Relaxed structures from a DFT study of the reaction O-H* + O-Hf(NMe2)3* → (O)2Hf(NMe2)2* + HNMe2 (later ligand exchange; following O-H* + Hf(NMe2)4 → O-Hf(NMe2)3* + HNMe2; the grafted Hf is bonded to one O and one OH of the surface) on amorphous InGaZnO4 with 6.9 OH per nm²

They can include metastable forms and reference structures, such as a clean host or a free molecule. Learned potentials proposed many of the starting structures, and made any amorphous part.

A slab (C6Ga12H31HfIn12N3O55Zn12), relaxed in r2SCAN+rVV10 with the first 49 atoms held:
132
Lattice="10.829 0 0 0.3179 10.7511 0 0 0 30" pbc="T T F"
H 6.159 1.301 6.038
H 9.985 6.903 6
O 6.706 1.677 6.732
H 1.831 8.44 6.737
O 10.09 6.826 6.95
O 8.868 9.608 7.05
H 6.772 5.285 7.134
O 2.513 8.651 7.381
H 3.297 10.146 7.561
Zn 3.717 7.121 7.902
Zn 6.086 3.032 8.03
O 6.423 4.947 7.963
O 2.601 5.678 8.016
In 7.698 0.346 8.124
Zn 0.766 6.134 8.088
Ga 9.493 8.29 8.071
O 3.888 10.652 8.162
O 5.386 7.717 8.442
O 4.489 2.702 9.114
O 0.259 7.92 9.051
O 1.716 3.176 9.243
Zn 1.709 9.127 9.236
Ga 4.83 9.322 9.173
O 7.258 2.042 9.269
In 2.622 1.39 9.402
H 9.552 5.044 9.396
O 10.501 5.272 9.447
O 6.345 10.305 9.376
O 8.415 7.617 9.45
In 3.377 4.463 9.578
In 6.727 6.307 9.645
O 9.246 10.389 9.787
O 0.994 0.127 9.881
O 3.435 8.629 10.243
In 5.629 1.426 10.6
O 8.09 4.944 10.619
O 4.987 5.459 10.582
Ga 10.218 0.599 10.681
O 9.913 2.411 10.734
Zn 8.079 2.971 10.749
In 10.23 7.105 10.838
In 7.68 9.351 10.783
In 0.573 3.853 10.89
O 3.678 0.929 11.12
O 2.184 5.177 11.183
Zn 4.381 7.154 11.381
O 6.287 7.765 11.385
O 6.467 2.804 11.964
Zn 2.419 8.977 11.968
O 0.563 8.507 11.88
O 6.584 0.075 11.974
O 1.533 2.363 12.119
O 10.397 5.542 12.212
Zn 5.676 4.569 12.289
Ga 8.677 4.979 12.436
O 9.957 0.342 12.52
O 8.767 8.319 12.456
Ga 2.885 1.19 12.861
O 3.302 7.318 12.898
Ga 7.116 7.545 13.062
Ga 10.284 9.338 13.088
O 8.907 3.319 13.216
O 7.187 5.721 13.228
In 2.318 5.42 13.281
O 3.06 10.106 13.316
In 10.744 2.179 13.451
In 6.52 1.239 13.614
O 4.29 4.635 13.684
O 4.437 1.663 13.869
Zn 4.104 8.612 14.145
O 6.011 8.441 14.194
O 1.623 1.32 14.443
O 0.939 4.045 14.531
Ga 4.732 3.239 14.769
O 10.797 9.607 14.834
O 1.394 6.536 14.851
O 6.593 2.92 15.016
Ga 8.393 3.35 15.022
O 7.374 0.004 15.093
Zn 1.883 10.284 15.188
H 1.9 7.251 15.293
O 9.71 2.071 15.425
H 6.072 6.068 15.625
Ga 6.971 9.153 15.618
Zn 9.188 0.273 15.723
O 9.099 4.884 15.681
O 8.377 7.964 15.687
O 2.919 8.691 15.719
Ga 0.208 5.341 15.763
In 1.499 2.535 16.089
O 3.606 3.183 16.261
Zn 10.278 8.42 16.284
O 6.446 6.035 16.513
H 3.406 8.802 16.543
Ga 8.429 6.345 16.631
H 3.669 3.953 16.838
O 10.37 6.664 16.92
O 1.415 0.652 17.011
O 5.875 8.984 17.052
O 0.942 4.226 17.204
O 10.01 10.089 17.374
H 0.612 0.401 17.492
H 0.417 4.231 18.009
H 9.362 10.061 18.083
Hf 5.893 7.412 18.172
H 2.023 7.134 18.294
H 7.076 4.449 18.352
H 2.952 4.817 18.431
N 7.894 6.392 18.545
H 4.714 4.61 18.619
N 4.062 6.61 18.575
H 3.105 8.478 18.722
C 3.854 5.222 18.914
C 2.9 7.418 18.895
C 7.71 5.016 19.035
H 8.673 4.493 19.118
H 8.976 8.117 19.092
H 6.918 10.182 19.121
H 9.81 6.604 19.431
C 8.829 7.091 19.432
N 6.072 8.455 19.946
H 7.253 5.012 20.033
H 3.71 5.073 19.998
H 2.622 7.318 19.956
C 6.729 9.732 20.099
H 8.435 7.128 20.452
H 7.688 9.654 20.643
H 6.104 10.437 20.669
H 5.176 6.956 21.112
C 5.711 7.903 21.232
H 5.055 8.585 21.794
H 6.589 7.713 21.875

A slab (C6Ga12H31HfIn12N3O55Zn12), relaxed in r2SCAN+rVV10 with the first 49 atoms held:
132
Lattice="10.829 0 0 0.3179 10.7511 0 0 0 30" pbc="T T F"
H 6.159 1.301 6.038
H 9.985 6.903 6
O 6.706 1.677 6.732
H 1.831 8.44 6.737
O 10.09 6.826 6.95
O 8.868 9.608 7.05
H 6.772 5.285 7.134
O 2.513 8.651 7.381
H 3.297 10.146 7.561
Zn 3.717 7.121 7.902
Zn 6.086 3.032 8.03
O 6.423 4.947 7.963
O 2.601 5.678 8.016
In 7.698 0.346 8.124
Zn 0.766 6.134 8.088
Ga 9.493 8.29 8.071
O 3.888 10.652 8.162
O 5.386 7.717 8.442
O 4.489 2.702 9.114
O 0.259 7.92 9.051
O 1.716 3.176 9.243
Zn 1.709 9.127 9.236
Ga 4.83 9.322 9.173
O 7.258 2.042 9.269
In 2.622 1.39 9.402
H 9.552 5.044 9.396
O 10.501 5.272 9.447
O 6.345 10.305 9.376
O 8.415 7.617 9.45
In 3.377 4.463 9.578
In 6.727 6.307 9.645
O 9.246 10.389 9.787
O 0.994 0.127 9.881
O 3.435 8.629 10.243
In 5.629 1.426 10.6
O 8.09 4.944 10.619
O 4.987 5.459 10.582
Ga 10.218 0.599 10.681
O 9.913 2.411 10.734
Zn 8.079 2.971 10.749
In 10.23 7.105 10.838
In 7.68 9.351 10.783
In 0.573 3.853 10.89
O 3.678 0.929 11.12
O 2.184 5.177 11.183
Zn 4.381 7.154 11.381
O 6.287 7.765 11.385
O 6.467 2.804 11.964
Zn 2.419 8.977 11.968
O 0.564 8.508 11.877
O 6.575 0.072 11.969
O 1.541 2.365 12.116
O 10.392 5.537 12.211
Zn 5.671 4.571 12.296
Ga 8.673 4.974 12.438
O 8.769 8.318 12.447
O 9.959 0.345 12.519
Ga 2.892 1.185 12.863
O 3.306 7.314 12.901
Ga 7.122 7.543 13.067
Ga 10.281 9.34 13.084
O 8.898 3.314 13.229
O 7.182 5.718 13.224
In 2.319 5.412 13.28
O 3.078 10.096 13.32
In 10.748 2.185 13.441
In 6.543 1.261 13.595
O 4.285 4.619 13.689
O 4.449 1.649 13.867
Zn 4.124 8.607 14.142
O 6.029 8.437 14.226
O 1.624 1.308 14.434
O 0.92 4.037 14.525
Ga 4.721 3.22 14.777
O 10.833 9.602 14.819
O 1.403 6.508 14.857
O 7.483 0.012 14.99
O 6.59 2.917 15.031
Ga 8.394 3.346 15.039
Zn 1.914 10.268 15.182
H 1.898 7.252 15.267
O 9.746 2.093 15.439
O 8.428 7.935 15.59
Ga 7.075 9.189 15.569
Zn 9.26 0.283 15.711
O 9.072 4.884 15.709
H 6.031 6.217 15.696
O 2.911 8.644 15.698
Ga 0.193 5.327 15.763
In 1.456 2.51 16.086
Zn 10.31 8.402 16.246
O 3.569 3.165 16.252
O 6.427 6.18 16.576
Ga 8.43 6.373 16.637
H 3.316 8.623 16.573
H 3.588 3.973 16.782
O 10.381 6.661 16.918
O 1.41 0.62 17
O 6.147 9.193 17.117
O 0.892 4.188 17.205
O 10 10.059 17.357
H 0.622 0.354 17.498
H 2.831 5.483 17.729
H 0.352 4.184 18
H 9.314 10.033 18.029
H 4.513 5.009 18.133
Hf 5.996 7.631 18.218
H 2.082 7.763 18.333
H 6.961 4.603 18.416
C 3.665 5.635 18.433
N 4.061 7.02 18.492
N 7.931 6.481 18.563
C 2.981 7.864 18.963
H 3.284 8.914 18.966
C 7.639 5.135 19.085
H 9.135 8.133 19.092
H 8.557 4.54 19.185
H 7.099 10.32 19.294
H 3.314 5.259 19.408
H 9.861 6.571 19.439
C 8.916 7.122 19.439
H 2.681 7.604 19.991
N 6.182 8.59 20.032
H 7.185 5.193 20.083
C 6.889 9.832 20.249
H 8.529 7.191 20.46
H 7.841 9.688 20.79
H 6.289 10.532 20.851
H 5.198 7.085 21.115
C 5.778 7.996 21.287
H 6.637 7.733 21.927
H 5.148 8.684 21.873

A slab (C6Ga12H31HfIn12N3O55Zn12), relaxed in r2SCAN+rVV10 with the first 49 atoms held:
132
Lattice="10.829 0 0 0.3179 10.7511 0 0 0 30" pbc="T T F"
H 6.159 1.301 6.038
H 9.985 6.903 6
O 6.706 1.677 6.732
H 1.831 8.44 6.737
O 10.09 6.826 6.95
O 8.868 9.608 7.05
H 6.772 5.285 7.134
O 2.513 8.651 7.381
H 3.297 10.146 7.561
Zn 3.717 7.121 7.902
Zn 6.086 3.032 8.03
O 6.423 4.947 7.963
O 2.601 5.678 8.016
In 7.698 0.346 8.124
Zn 0.766 6.134 8.088
Ga 9.493 8.29 8.071
O 3.888 10.652 8.162
O 5.386 7.717 8.442
O 4.489 2.702 9.114
O 0.259 7.92 9.051
O 1.716 3.176 9.243
Zn 1.709 9.127 9.236
Ga 4.83 9.322 9.173
O 7.258 2.042 9.269
In 2.622 1.39 9.402
H 9.552 5.044 9.396
O 10.501 5.272 9.447
O 6.345 10.305 9.376
O 8.415 7.617 9.45
In 3.377 4.463 9.578
In 6.727 6.307 9.645
O 9.246 10.389 9.787
O 0.994 0.127 9.881
O 3.435 8.629 10.243
In 5.629 1.426 10.6
O 8.09 4.944 10.619
O 4.987 5.459 10.582
Ga 10.218 0.599 10.681
O 9.913 2.411 10.734
Zn 8.079 2.971 10.749
In 10.23 7.105 10.838
In 7.68 9.351 10.783
In 0.573 3.853 10.89
O 3.678 0.929 11.12
O 2.184 5.177 11.183
Zn 4.381 7.154 11.381
O 6.287 7.765 11.385
O 6.467 2.804 11.964
Zn 2.419 8.977 11.968
O 0.566 8.51 11.871
O 6.566 0.069 11.966
O 1.545 2.366 12.122
O 10.388 5.53 12.207
Zn 5.661 4.573 12.304
Ga 8.667 4.972 12.439
O 8.773 8.322 12.435
O 9.963 0.346 12.519
Ga 2.894 1.183 12.864
O 3.314 7.31 12.904
Ga 7.131 7.549 13.079
Ga 10.286 9.339 13.082
O 8.898 3.305 13.226
O 7.174 5.719 13.221
In 2.307 5.418 13.274
O 3.078 10.097 13.319
In 10.753 2.179 13.44
In 6.547 1.272 13.582
O 4.275 4.618 13.709
O 4.453 1.649 13.864
Zn 4.122 8.611 14.143
O 6.031 8.451 14.247
O 1.629 1.307 14.448
O 0.94 4.046 14.526
O 1.276 6.575 14.745
Ga 4.714 3.213 14.789
O 10.851 9.614 14.812
O 7.54 0.023 14.931
O 6.587 2.914 15.04
Ga 8.39 3.337 15.033
H 1.814 7.285 15.163
Zn 1.934 10.267 15.207
O 8.453 7.886 15.438
O 9.763 2.112 15.451
Ga 7.156 9.203 15.529
H 5.996 6.301 15.626
Zn 9.3 0.297 15.708
O 9.06 4.888 15.68
Ga 0.173 5.336 15.731
O 2.903 8.628 15.685
In 1.44 2.518 16.091
Zn 10.311 8.388 16.198
O 3.578 3.108 16.278
O 6.379 6.25 16.511
Ga 8.414 6.388 16.576
H 3.31 8.45 16.558
H 3.859 5.798 16.669
H 3.648 3.856 16.882
O 10.362 6.662 16.904
O 1.368 0.629 17.011
O 0.884 4.209 17.187
H 2.278 6.363 17.223
O 6.476 9.252 17.206
O 9.901 10.009 17.337
H 0.602 0.37 17.542
C 3.303 6.151 17.544
H 9.118 9.946 17.893
H 0.359 4.227 17.991
N 3.93 7.333 18.096
Hf 5.992 7.67 18.156
H 6.87 4.598 18.282
H 3.22 5.33 18.282
N 7.887 6.444 18.495
H 2.072 8.264 18.516
C 7.597 5.072 18.945
H 8.504 4.452 18.951
C 3.01 7.986 19.022
H 9.083 8.073 19.11
H 9.814 6.499 19.386
C 8.866 7.046 19.407
H 3.456 8.891 19.433
H 6.914 10.226 19.719
H 2.736 7.327 19.861
H 7.201 5.075 19.968
N 6.061 8.352 20.086
H 8.471 7.061 20.428
C 6.64 9.587 20.561
H 5.172 6.587 20.805
C 5.634 7.509 21.179
H 7.54 9.416 21.174
H 5.929 10.147 21.188
H 6.468 7.219 21.84
H 4.884 8.01 21.81

A slab (C6Ga12H31HfIn12N3O55Zn12), relaxed in r2SCAN+rVV10 with the first 49 atoms held:
132
Lattice="10.829 0 0 0.3179 10.7511 0 0 0 30" pbc="T T F"
H 6.159 1.301 6.038
H 9.985 6.903 6
O 6.706 1.677 6.732
H 1.832 8.44 6.737
O 10.09 6.826 6.95
O 8.868 9.608 7.05
H 6.772 5.285 7.134
O 2.513 8.651 7.381
H 3.297 10.146 7.561
Zn 3.717 7.121 7.902
Zn 6.086 3.032 8.03
O 6.423 4.947 7.963
O 2.601 5.678 8.016
In 7.698 0.346 8.124
Zn 0.766 6.134 8.088
Ga 9.493 8.29 8.071
O 3.888 10.652 8.162
O 5.386 7.717 8.442
O 4.489 2.702 9.114
O 0.259 7.92 9.051
O 1.716 3.176 9.243
Zn 1.709 9.127 9.236
Ga 4.83 9.322 9.173
O 7.258 2.042 9.269
In 2.622 1.39 9.402
H 9.552 5.044 9.396
O 10.501 5.272 9.447
O 8.415 7.617 9.45
O 6.345 10.305 9.376
In 3.377 4.463 9.578
In 6.727 6.307 9.645
O 9.246 10.39 9.787
O 0.994 0.127 9.881
O 3.435 8.628 10.243
In 5.629 1.426 10.6
O 8.09 4.944 10.619
O 4.987 5.459 10.582
Ga 10.218 0.599 10.681
O 9.913 2.411 10.734
Zn 8.079 2.971 10.749
In 10.23 7.105 10.838
In 7.68 9.351 10.783
In 0.573 3.853 10.89
O 3.678 0.929 11.12
O 2.184 5.177 11.183
Zn 4.381 7.154 11.381
O 6.286 7.765 11.385
O 6.467 2.804 11.964
Zn 2.419 8.978 11.968
O 0.567 8.555 11.766
O 6.586 0.081 11.994
O 1.51 2.349 12.247
O 10.427 5.558 12.216
Zn 5.702 4.588 12.274
Ga 8.704 4.999 12.427
O 8.768 8.303 12.427
O 9.973 0.329 12.541
Ga 2.915 1.23 12.848
O 3.267 7.339 12.891
Ga 7.119 7.552 13.073
Ga 10.293 9.301 13.053
O 8.915 3.324 13.175
O 7.199 5.728 13.207
In 2.294 5.425 13.296
O 3.074 10.155 13.274
In 6.524 1.298 13.609
In 10.71 2.123 13.575
O 4.271 4.657 13.616
O 4.414 1.716 13.9
Zn 4.103 8.576 14.144
O 6.004 8.485 14.171
O 0.932 4.089 14.535
O 1.553 1.264 14.703
Ga 4.753 3.325 14.744
O 11.054 9.176 14.668
Zn 1.861 10.124 14.891
O 6.598 3.031 14.967
Ga 8.391 3.505 14.969
O 1.672 6.403 15.106
O 7.22 0.146 15.216
H 1.951 7.284 15.409
O 9.609 2.189 15.469
O 9.126 5.092 15.472
O 8.34 8.122 15.61
Ga 6.893 9.231 15.611
Ga 0.213 5.439 15.823
O 3.057 8.835 15.784
In 1.598 2.726 16.111
Zn 8.638 0.763 16.35
O 3.692 3.322 16.295
Zn 10.231 8.678 16.325
Ga 8.505 6.514 16.51
H 3.717 9.017 16.473
H 3.764 4.13 16.819
O 10.308 6.831 16.916
O 5.703 9.097 16.994
O 0.846 4.303 17.239
H 1.608 0.422 17.314
O 10.211 10.311 17.301
H 7.018 3.206 17.457
O 7.091 6.073 17.519
H 6.526 6.848 17.637
O 1.328 1.265 17.69
H 5.843 9.773 17.663
H 8.711 3.65 17.772
H 0.326 4.023 18.021
C 7.869 3.055 18.134
N 8.242 1.642 18.219
H 6.214 1.017 18.27
Hf 10.275 0.976 18.699
C 7.15 0.887 18.838
H 7.713 10.572 18.878
H 7.577 3.467 19.106
H 2.183 2.834 19.315
H 9.656 8.881 19.264
N 0.112 2.746 19.668
H 6.955 1.224 19.865
C 1.438 3.242 19.998
H 1.499 4.34 19.959
C 10.039 9.124 20.255
N 10.565 10.48 20.291
H 9.016 2.763 20.549
H 9.775 4.357 20.454
H 10.817 8.389 20.503
C 9.975 3.287 20.616
H 1.723 2.949 21.021
H 9.226 8.997 20.984
C 10.794 0.025 21.604
H 0.405 1.021 21.627
H 10.328 3.175 21.652
H 1.064 10.052 21.876
H 10.337 10.724 22.382

A slab (C6Ga12H31HfIn12N3O55Zn12), relaxed in r2SCAN+rVV10 with the first 49 atoms held:
132
Lattice="10.829 0 0 0.3179 10.7511 0 0 0 27.5" pbc="T T F"
H 6.159 1.301 6.038
H 9.985 6.903 6
O 6.706 1.677 6.732
H 1.831 8.44 6.737
O 10.09 6.826 6.95
O 8.868 9.608 7.05
H 6.772 5.285 7.134
O 2.513 8.651 7.381
H 3.297 10.146 7.561
Zn 3.717 7.121 7.902
Zn 6.086 3.032 8.03
O 6.423 4.947 7.963
O 2.601 5.678 8.016
In 7.698 0.346 8.124
Zn 0.766 6.134 8.088
Ga 9.493 8.29 8.071
O 3.888 10.652 8.162
O 5.386 7.717 8.442
O 4.489 2.702 9.114
O 0.259 7.92 9.051
O 1.716 3.176 9.243
Zn 1.709 9.127 9.236
Ga 4.83 9.322 9.173
O 7.258 2.042 9.269
In 2.622 1.39 9.402
H 9.552 5.044 9.396
O 10.501 5.272 9.447
O 6.345 10.305 9.376
O 8.415 7.617 9.45
In 3.377 4.463 9.578
In 6.727 6.307 9.645
O 9.246 10.389 9.787
O 0.994 0.127 9.881
O 3.435 8.629 10.243
In 5.629 1.426 10.6
O 8.09 4.944 10.619
O 4.987 5.459 10.582
Ga 10.218 0.599 10.681
O 9.913 2.411 10.734
Zn 8.079 2.971 10.749
In 10.23 7.105 10.838
In 7.68 9.351 10.783
In 0.573 3.853 10.89
O 3.678 0.929 11.12
O 2.184 5.177 11.183
Zn 4.381 7.154 11.381
O 6.287 7.765 11.385
O 6.467 2.804 11.964
Zn 2.419 8.977 11.968
O 0.566 8.51 11.871
O 6.567 0.069 11.965
O 1.545 2.367 12.122
O 10.387 5.53 12.207
Zn 5.662 4.573 12.305
Ga 8.667 4.972 12.439
O 8.773 8.322 12.434
O 9.963 0.346 12.518
Ga 2.895 1.183 12.865
O 3.314 7.31 12.904
Ga 7.132 7.549 13.08
Ga 10.286 9.34 13.082
O 8.897 3.305 13.226
O 7.173 5.719 13.221
In 2.308 5.418 13.274
O 3.078 10.097 13.318
In 10.753 2.179 13.439
In 6.547 1.271 13.582
O 4.276 4.619 13.71
O 4.453 1.647 13.866
Zn 4.123 8.611 14.142
O 6.031 8.452 14.247
O 1.63 1.306 14.449
O 0.939 4.046 14.525
O 1.279 6.574 14.746
Ga 4.713 3.212 14.789
O 10.851 9.614 14.812
O 7.542 0.022 14.93
O 6.587 2.913 15.04
Ga 8.389 3.336 15.034
H 1.815 7.285 15.163
Zn 1.933 10.265 15.206
O 8.452 7.883 15.434
O 9.765 2.113 15.451
Ga 7.158 9.202 15.529
H 5.994 6.298 15.63
Zn 9.302 0.298 15.709
O 9.059 4.887 15.681
Ga 0.173 5.337 15.73
O 2.905 8.628 15.685
In 1.437 2.518 16.091
Zn 10.308 8.388 16.197
O 3.577 3.108 16.277
O 6.379 6.25 16.514
Ga 8.413 6.387 16.575
H 3.314 8.45 16.557
H 3.863 5.789 16.69
H 3.645 3.857 16.88
O 10.362 6.663 16.903
O 1.364 0.628 17.01
O 0.886 4.21 17.186
H 2.282 6.368 17.227
O 6.488 9.252 17.211
O 9.89 10.007 17.337
H 0.605 0.371 17.551
C 3.304 6.154 17.558
H 9.098 9.941 17.881
H 0.364 4.231 17.992
N 3.933 7.34 18.098
Hf 5.997 7.672 18.16
H 6.877 4.595 18.29
H 3.213 5.343 18.304
N 7.89 6.445 18.496
H 2.078 8.284 18.506
C 7.605 5.073 18.948
H 8.515 4.456 18.952
C 3.014 8.007 19.016
H 9.085 8.078 19.105
H 9.817 6.505 19.385
C 8.869 7.051 19.405
H 3.463 8.914 19.42
H 6.938 10.217 19.738
H 2.736 7.357 19.861
H 7.213 5.077 19.973
N 6.066 8.349 20.091
H 8.476 7.068 20.426
C 6.661 9.573 20.575
H 5.153 6.591 20.797
C 5.627 7.504 21.178
H 7.562 9.386 21.182
H 5.959 10.135 21.211
H 6.456 7.198 21.837
H 4.884 8.011 21.812

A slab (C4Ga12H24HfIn12N2O55Zn12), relaxed in r2SCAN+rVV10 with the first 49 atoms held:
122
Lattice="10.829 0 0 0.3179 10.7511 0 0 0 27.5" pbc="T T F"
H 6.159 1.301 6.038
H 9.985 6.903 6
O 6.706 1.677 6.732
H 1.831 8.44 6.737
O 10.09 6.826 6.95
O 8.868 9.608 7.05
H 6.772 5.285 7.134
O 2.513 8.651 7.381
H 3.297 10.146 7.561
Zn 3.717 7.121 7.902
Zn 6.086 3.032 8.03
O 6.423 4.947 7.963
O 2.601 5.678 8.016
In 7.698 0.346 8.124
Zn 0.766 6.134 8.088
Ga 9.493 8.29 8.071
O 3.888 10.652 8.162
O 5.386 7.717 8.442
O 4.489 2.702 9.114
O 0.259 7.92 9.051
O 1.716 3.176 9.243
Zn 1.709 9.127 9.236
Ga 4.83 9.322 9.173
O 7.258 2.042 9.269
In 2.622 1.39 9.402
H 9.552 5.044 9.396
O 10.501 5.272 9.447
O 6.345 10.305 9.376
O 8.415 7.617 9.45
In 3.377 4.463 9.578
In 6.727 6.307 9.645
O 9.246 10.389 9.787
O 0.994 0.127 9.881
O 3.435 8.629 10.243
In 5.629 1.426 10.6
O 8.09 4.944 10.619
O 4.987 5.459 10.582
Ga 10.218 0.599 10.681
O 9.913 2.411 10.734
Zn 8.079 2.971 10.749
In 10.23 7.105 10.838
In 7.68 9.351 10.783
In 0.573 3.853 10.89
O 3.678 0.929 11.12
O 2.184 5.177 11.183
Zn 4.381 7.154 11.381
O 6.287 7.765 11.385
O 6.467 2.804 11.964
Zn 2.419 8.977 11.968
O 0.571 8.499 11.882
O 6.57 0.074 11.959
O 1.549 2.365 12.12
O 10.394 5.53 12.214
Zn 5.67 4.582 12.297
Ga 8.672 4.971 12.438
O 8.78 8.322 12.411
O 9.976 0.342 12.52
Ga 2.897 1.186 12.863
O 3.297 7.311 12.903
Ga 7.142 7.555 13.105
Ga 10.279 9.336 13.077
O 8.899 3.28 13.194
O 7.18 5.719 13.215
In 2.299 5.427 13.278
O 3.055 10.102 13.328
In 10.757 2.175 13.43
In 6.54 1.275 13.572
O 4.257 4.603 13.67
O 4.45 1.643 13.88
Zn 4.111 8.607 14.138
O 6.01 8.517 14.199
O 1.63 1.322 14.453
O 0.945 4.062 14.522
Ga 4.716 3.228 14.771
O 1.31 6.579 14.833
O 10.845 9.607 14.815
O 7.559 0.035 14.905
O 6.588 2.929 15.027
Ga 8.392 3.318 14.997
Zn 1.923 10.276 15.189
H 1.846 7.291 15.252
O 8.392 7.872 15.26
O 9.773 2.124 15.455
O 9.088 4.905 15.532
Ga 7.126 9.232 15.498
Zn 9.294 0.314 15.72
Ga 0.176 5.346 15.737
O 2.91 8.641 15.709
In 1.448 2.548 16.084
Zn 10.262 8.395 16.182
O 3.573 3.175 16.262
Ga 8.421 6.389 16.389
H 3.345 8.545 16.572
H 3.603 3.97 16.806
O 10.229 6.668 16.924
O 1.363 0.661 17.01
O 0.927 4.274 17.184
O 6.474 9.305 17.169
O 9.854 9.983 17.323
O 6.988 6.31 17.456
H 0.61 0.417 17.564
H 2.373 6.565 17.568
H 3.847 5.621 17.869
H 9.083 9.917 17.897
H 0.438 4.313 18.011
C 3.212 6.423 18.263
Hf 6.047 7.791 18.293
N 3.998 7.626 18.43
H 2.33 8.951 18.423
C 3.221 8.706 19.021
H 3.817 9.623 19.087
H 2.787 6.069 19.213
H 8.805 7.85 19.292
H 2.873 8.452 20.033
N 6.885 8.168 20.108
C 8.329 8.195 20.217
H 8.709 9.208 20.429
H 8.688 7.538 21.023
H 5.153 8.546 21.229
C 6.24 8.574 21.335
H 6.522 9.596 21.63
H 6.507 7.91 22.171

A slab (C4Ga12H24HfIn12N2O55Zn12), relaxed in r2SCAN+rVV10 with the first 49 atoms held:
122
Lattice="10.829 0 0 0.3179 10.7511 0 0 0 27.5" pbc="T T F"
H 6.159 1.301 6.038
H 9.985 6.903 6
O 6.706 1.677 6.732
H 1.831 8.44 6.737
O 10.09 6.826 6.95
O 8.868 9.608 7.05
H 6.772 5.285 7.134
O 2.513 8.651 7.381
H 3.297 10.146 7.561
Zn 3.717 7.121 7.902
Zn 6.086 3.032 8.03
O 6.423 4.947 7.963
O 2.601 5.678 8.016
In 7.698 0.346 8.124
Zn 0.766 6.134 8.088
Ga 9.493 8.29 8.071
O 3.888 10.652 8.162
O 5.386 7.717 8.442
O 4.489 2.702 9.114
O 0.259 7.92 9.051
O 1.716 3.176 9.243
Zn 1.709 9.127 9.236
Ga 4.83 9.322 9.173
O 7.258 2.042 9.269
In 2.622 1.39 9.402
H 9.552 5.044 9.396
O 10.501 5.272 9.447
O 6.345 10.305 9.376
O 8.415 7.617 9.45
In 3.377 4.463 9.578
In 6.727 6.307 9.645
O 9.246 10.389 9.787
O 0.994 0.127 9.881
O 3.435 8.629 10.243
In 5.629 1.426 10.6
O 8.09 4.944 10.619
O 4.987 5.459 10.582
Ga 10.218 0.599 10.681
O 9.913 2.411 10.734
Zn 8.079 2.971 10.749
In 10.23 7.105 10.838
In 7.68 9.351 10.783
In 0.573 3.853 10.89
O 3.678 0.929 11.12
O 2.184 5.177 11.183
Zn 4.381 7.154 11.381
O 6.287 7.765 11.385
O 6.467 2.804 11.964
Zn 2.419 8.977 11.968
O 0.566 8.507 11.878
O 6.577 0.076 11.96
O 1.546 2.365 12.121
O 10.393 5.529 12.209
Zn 5.664 4.577 12.302
Ga 8.672 4.972 12.437
O 8.773 8.32 12.429
O 9.969 0.346 12.52
Ga 2.898 1.183 12.864
O 3.305 7.31 12.906
Ga 7.13 7.546 13.092
Ga 10.279 9.339 13.082
O 8.904 3.295 13.214
O 7.178 5.715 13.216
In 2.301 5.426 13.276
O 3.06 10.1 13.327
In 10.758 2.175 13.437
In 6.557 1.28 13.574
O 4.255 4.595 13.68
O 4.461 1.637 13.863
Zn 4.112 8.608 14.149
O 6.017 8.494 14.206
O 1.634 1.326 14.455
O 0.958 4.065 14.531
Ga 4.712 3.21 14.772
O 1.267 6.603 14.777
O 10.843 9.622 14.816
O 7.556 0.034 14.918
O 6.593 2.935 15.032
Ga 8.398 3.343 15.017
H 1.807 7.314 15.194
Zn 1.929 10.284 15.201
O 8.406 7.888 15.369
O 9.772 2.132 15.461
Ga 7.12 9.23 15.506
O 9.09 4.921 15.597
Zn 9.293 0.319 15.725
Ga 0.194 5.351 15.74
O 2.893 8.641 15.702
In 1.448 2.543 16.095
Zn 10.299 8.413 16.202
O 3.586 3.097 16.266
Ga 8.494 6.414 16.505
H 3.317 8.511 16.57
H 4.597 5.788 16.782
H 2.867 6.161 16.771
H 3.703 3.802 16.914
O 10.316 6.684 16.946
O 1.365 0.655 17.014
O 6.348 9.32 17.127
O 0.918 4.264 17.189
O 9.896 10.009 17.338
C 3.748 6.068 17.419
H 0.606 0.398 17.554
O 7.164 6.37 17.701
H 9.153 9.934 17.946
H 0.42 4.311 18.01
H 3.538 5.236 18.118
N 4.034 7.293 18.136
Hf 6.032 7.828 18.299
H 1.997 7.821 18.398
C 2.919 7.678 18.983
H 3.137 8.616 19.499
H 2.698 6.915 19.745
H 5.877 10.422 19.83
N 6.483 8.442 20.181
C 6.29 9.805 20.632
H 7.227 6.587 20.825
H 7.238 10.265 20.951
C 7.07 7.601 21.203
H 8.046 7.986 21.534
H 5.6 9.856 21.487
H 6.426 7.532 22.092
